Relaxed structures: Pm-3m TmAu(100) on Fm-3m TaN(100)

4 cells of TmAu(100) on 5 of TaN(100), with [001] along [01-3]; the film is strained by −1.1% and −1.1% in the plane and +1.4% along its normal. The learned potential PET-MAD placed the film on the substrate, for up to three pairs of terminations. DFT then relaxed up to 6 Å on each side of the interface, with the rest of the substrate held and the rest of the film rigid, and the same atoms of each slab alone.

The interface (16 Au, 30 N, 30 Ta and 16 Tm atoms), relaxed in r2SCAN+rVV10:
92
Lattice="3.1032 6.2063 0 -6.2063 3.1032 0 0 0 40.32" pbc="T T F"
N -3.381 3.003 6.833
N -0.277 3.003 6.833
N -3.381 6.106 6.833
N -0.277 6.106 6.833
N 2.826 6.106 6.833
Ta -1.831 1.448 7.194
Ta -4.934 4.551 7.194
Ta -1.831 4.551 7.194
Ta 1.272 4.551 7.194
Ta -1.831 7.654 7.194
Ta -3.341 3.025 9.119
Ta -0.238 3.025 9.119
Ta -3.341 6.128 9.119
Ta -0.238 6.128 9.119
Ta 2.865 6.128 9.119
N -1.789 1.476 9.37
N -4.892 4.58 9.37
N -1.789 4.58 9.37
N 1.314 4.58 9.37
N -1.789 7.683 9.37
N -3.404 3.011 11.374
N -0.301 3.011 11.374
N -3.404 6.114 11.374
N -0.301 6.114 11.374
N 2.802 6.114 11.374
Ta -1.844 1.462 11.585
Ta -4.947 4.565 11.585
Ta -1.844 4.565 11.585
Ta 1.259 4.565 11.585
Ta -1.844 7.668 11.585
Ta 0.03 0.086 13.58
Ta -3.074 3.187 13.573
Ta 0.039 3.174 13.571
Ta -3.075 6.303 13.568
Ta 0.031 6.301 13.57
N -1.533 4.739 13.834
N -1.546 1.63 13.932
N -4.642 4.735 13.926
N 1.557 4.733 13.921
N -1.54 7.838 13.926
N -3.165 3.17 15.818
N -0.089 3.151 15.822
N -3.124 6.24 15.822
N -0.056 6.21 15.836
N -0.056 0.039 15.87
Ta -1.637 4.668 16.043
Ta -1.637 1.583 16.145
Ta -4.731 4.714 16.141
Ta 1.491 4.66 16.139
Ta -1.59 7.791 16.144
Ta -0.038 0.029 18.139
Ta -3.184 3.02 18.118
Ta 0.052 3.088 18.118
N -1.592 4.693 18.146
Ta -3.252 6.293 18.119
Ta 0.011 6.331 18.122
N -4.632 4.623 18.439
N -1.525 1.635 18.46
N 1.455 4.749 18.454
N -1.65 7.73 18.455
Tm -1.422 2.14 20.719
Tm -4.109 4.513 20.687
Tm 0.968 4.836 20.723
Tm -1.751 7.211 20.699
Au -0.018 0.041 22.215
Au -1.57 4.664 22.401
Au 1.435 3.035 22.919
Au -0.037 7.65 22.918
Tm -0.844 2.26 24.34
Tm -3.937 3.798 24.295
Tm 0.718 5.364 24.341
Tm -2.411 6.918 24.298
Au 1.482 3.03 26.068
Au -1.621 4.582 26.068
Au 3.033 6.134 26.068
Au -0.07 7.685 26.068
Tm -0.846 2.255 27.846
Tm -3.949 3.806 27.846
Tm 0.706 5.358 27.846
Tm -2.397 6.909 27.846
Au 1.483 3.034 29.675
Au -1.621 4.586 29.675
Au 3.034 6.137 29.675
Au -0.069 7.689 29.675
Tm -0.849 2.253 31.533
Tm -3.952 3.804 31.533
Tm 0.702 5.356 31.533
Tm -2.401 6.907 31.533
Au 1.476 3.03 33.184
Au -1.627 4.581 33.184
Au 3.027 6.133 33.184
Au -0.076 7.684 33.184

The strained slab of Pm-3m TmAu(100) alone (16 Au and 16 Tm atoms), relaxed in r2SCAN+rVV10:
32
Lattice="3.1032 6.2063 0 -6.2063 3.1032 0 0 0 25.6" pbc="T T F"
Tm -0.976 2.233 6.881
Tm -4.078 3.782 6.884
Tm 0.577 5.335 6.879
Tm -2.527 6.889 6.883
Au 1.353 3.006 8.402
Au -1.749 4.563 8.403
Au 2.9 6.114 8.405
Au -0.198 7.659 8.405
Tm -0.976 2.234 10.254
Tm -4.079 3.784 10.254
Tm 0.576 5.335 10.254
Tm -2.527 6.888 10.254
Au 1.351 3.009 11.979
Au -1.752 4.561 11.979
Au 2.902 6.112 11.979
Au -0.201 7.664 11.979
Tm -0.977 2.233 13.758
Tm -4.08 3.785 13.758
Tm 0.575 5.336 13.758
Tm -2.528 6.888 13.758
Au 1.352 3.013 15.586
Au -1.752 4.564 15.586
Au 2.903 6.116 15.586
Au -0.2 7.668 15.586
Tm -0.98 2.231 17.444
Tm -4.083 3.783 17.444
Tm 0.572 5.334 17.444
Tm -2.532 6.886 17.444
Au 1.345 3.008 19.095
Au -1.758 4.56 19.095
Au 2.896 6.111 19.095
Au -0.207 7.663 19.095

The interface (16 Au, 30 N, 30 Ta and 16 Tm atoms), relaxed in r2SCAN+rVV10:
92
Lattice="3.1032 6.2063 0 -6.2063 3.1032 0 0 0 40.32" pbc="T T F"
N -3.381 3.003 6.919
N -0.277 3.003 6.919
N -3.381 6.106 6.919
N -0.277 6.106 6.919
N 2.826 6.106 6.919
Ta -1.831 1.448 7.28
Ta -4.934 4.551 7.28
Ta -1.831 4.551 7.28
Ta 1.272 4.551 7.28
Ta -1.831 7.654 7.28
Ta -3.341 3.025 9.206
Ta -0.238 3.025 9.206
Ta -3.341 6.128 9.206
Ta -0.238 6.128 9.206
Ta 2.865 6.128 9.206
N -1.789 1.476 9.457
N -4.892 4.58 9.457
N -1.789 4.58 9.457
N 1.314 4.58 9.457
N -1.789 7.683 9.457
N -3.404 3.011 11.46
N -0.301 3.011 11.46
N -3.404 6.114 11.46
N -0.301 6.114 11.46
N 2.802 6.114 11.46
Ta -1.844 1.462 11.672
Ta -4.947 4.565 11.672
Ta -1.844 4.565 11.672
Ta 1.259 4.565 11.672
Ta -1.844 7.668 11.672
Ta 0.028 0.058 13.647
Ta -3.049 3.149 13.677
Ta 0.014 3.162 13.674
Ta -3.058 6.248 13.655
Ta 0.048 6.255 13.656
N -4.629 4.7 13.895
N 1.581 4.687 13.924
N -1.527 7.811 13.94
N -1.53 1.587 14.009
N -1.529 4.713 14.007
N -6.123 3.074 15.906
N -3.279 6.219 15.9
N -3.166 3.062 15.985
N 0.008 3.207 15.981
N -0.022 6.228 15.99
Ta -4.75 4.646 16.06
Ta 1.558 4.831 16.134
Ta -1.634 7.581 16.131
Ta -1.501 1.525 16.209
Ta -1.66 4.709 16.209
Ta -0.116 0.138 18.205
Ta -0.124 3.033 18.225
Ta -3.022 3.234 18.204
N 1.539 4.559 18.192
N -4.665 4.698 18.191
Ta -3.018 6.135 18.175
N -1.56 7.921 18.175
Ta 0.016 6.228 18.253
N -1.711 1.606 18.488
N -1.43 4.683 18.488
Au -1.78 7.135 20.666
Au 1.851 5.661 20.78
Au 0.131 2.372 20.915
Au -3.297 3.951 20.886
Tm -0.79 4.827 22.047
Tm -2.332 1.638 22.219
Tm -3.868 6.375 22.448
Tm -5.405 3.175 22.605
Au -2.907 4.01 24.014
Au 1.357 5.556 24.011
Au -0.074 2.507 24.062
Au -1.465 7 24.189
Tm -2.304 1.651 25.84
Tm -5.407 3.203 25.84
Tm -0.752 4.754 25.84
Tm -3.855 6.306 25.84
Au 0.023 2.427 27.619
Au -3.08 3.979 27.619
Au 1.575 5.53 27.619
Au -1.528 7.082 27.619
Tm -2.301 1.652 29.466
Tm -5.405 3.203 29.466
Tm -0.75 4.755 29.466
Tm -3.853 6.306 29.466
Au 0.023 2.431 31.391
Au -3.08 3.982 31.391
Au 1.575 5.534 31.391
Au -1.528 7.085 31.391
Tm -2.3 1.656 33.086
Tm -5.404 3.208 33.086
Tm -0.749 4.759 33.086
Tm -3.852 6.311 33.086

The strained slab of Pm-3m TmAu(100) alone (16 Au and 16 Tm atoms), relaxed in r2SCAN+rVV10:
32
Lattice="3.1032 6.2063 0 -6.2063 3.1032 0 0 0 25.6" pbc="T T F"
Au 0.113 2.327 6.765
Au -2.952 3.859 6.765
Au 1.684 5.47 6.765
Au -1.379 7.002 6.764
Tm -5.288 3.113 8.336
Tm -0.634 4.664 8.337
Tm -3.736 6.216 8.301
Tm -2.185 1.561 8.366
Au 0.164 2.343 10.137
Au -2.969 3.909 10.135
Au 1.7 5.419 10.134
Au -1.43 6.985 10.136
Tm -2.185 1.561 11.843
Tm -5.288 3.112 11.843
Tm -0.633 4.664 11.843
Tm -3.737 6.216 11.843
Au 0.142 2.337 13.622
Au -2.961 3.888 13.622
Au 1.694 5.44 13.622
Au -1.409 6.991 13.622
Tm -2.183 1.561 15.469
Tm -5.286 3.113 15.469
Tm -0.631 4.664 15.469
Tm -3.734 6.216 15.469
Au 0.142 2.34 17.395
Au -2.961 3.892 17.395
Au 1.694 5.443 17.395
Au -1.409 6.995 17.395
Tm -2.182 1.566 19.089
Tm -5.285 3.117 19.089
Tm -0.63 4.669 19.089
Tm -3.733 6.22 19.089
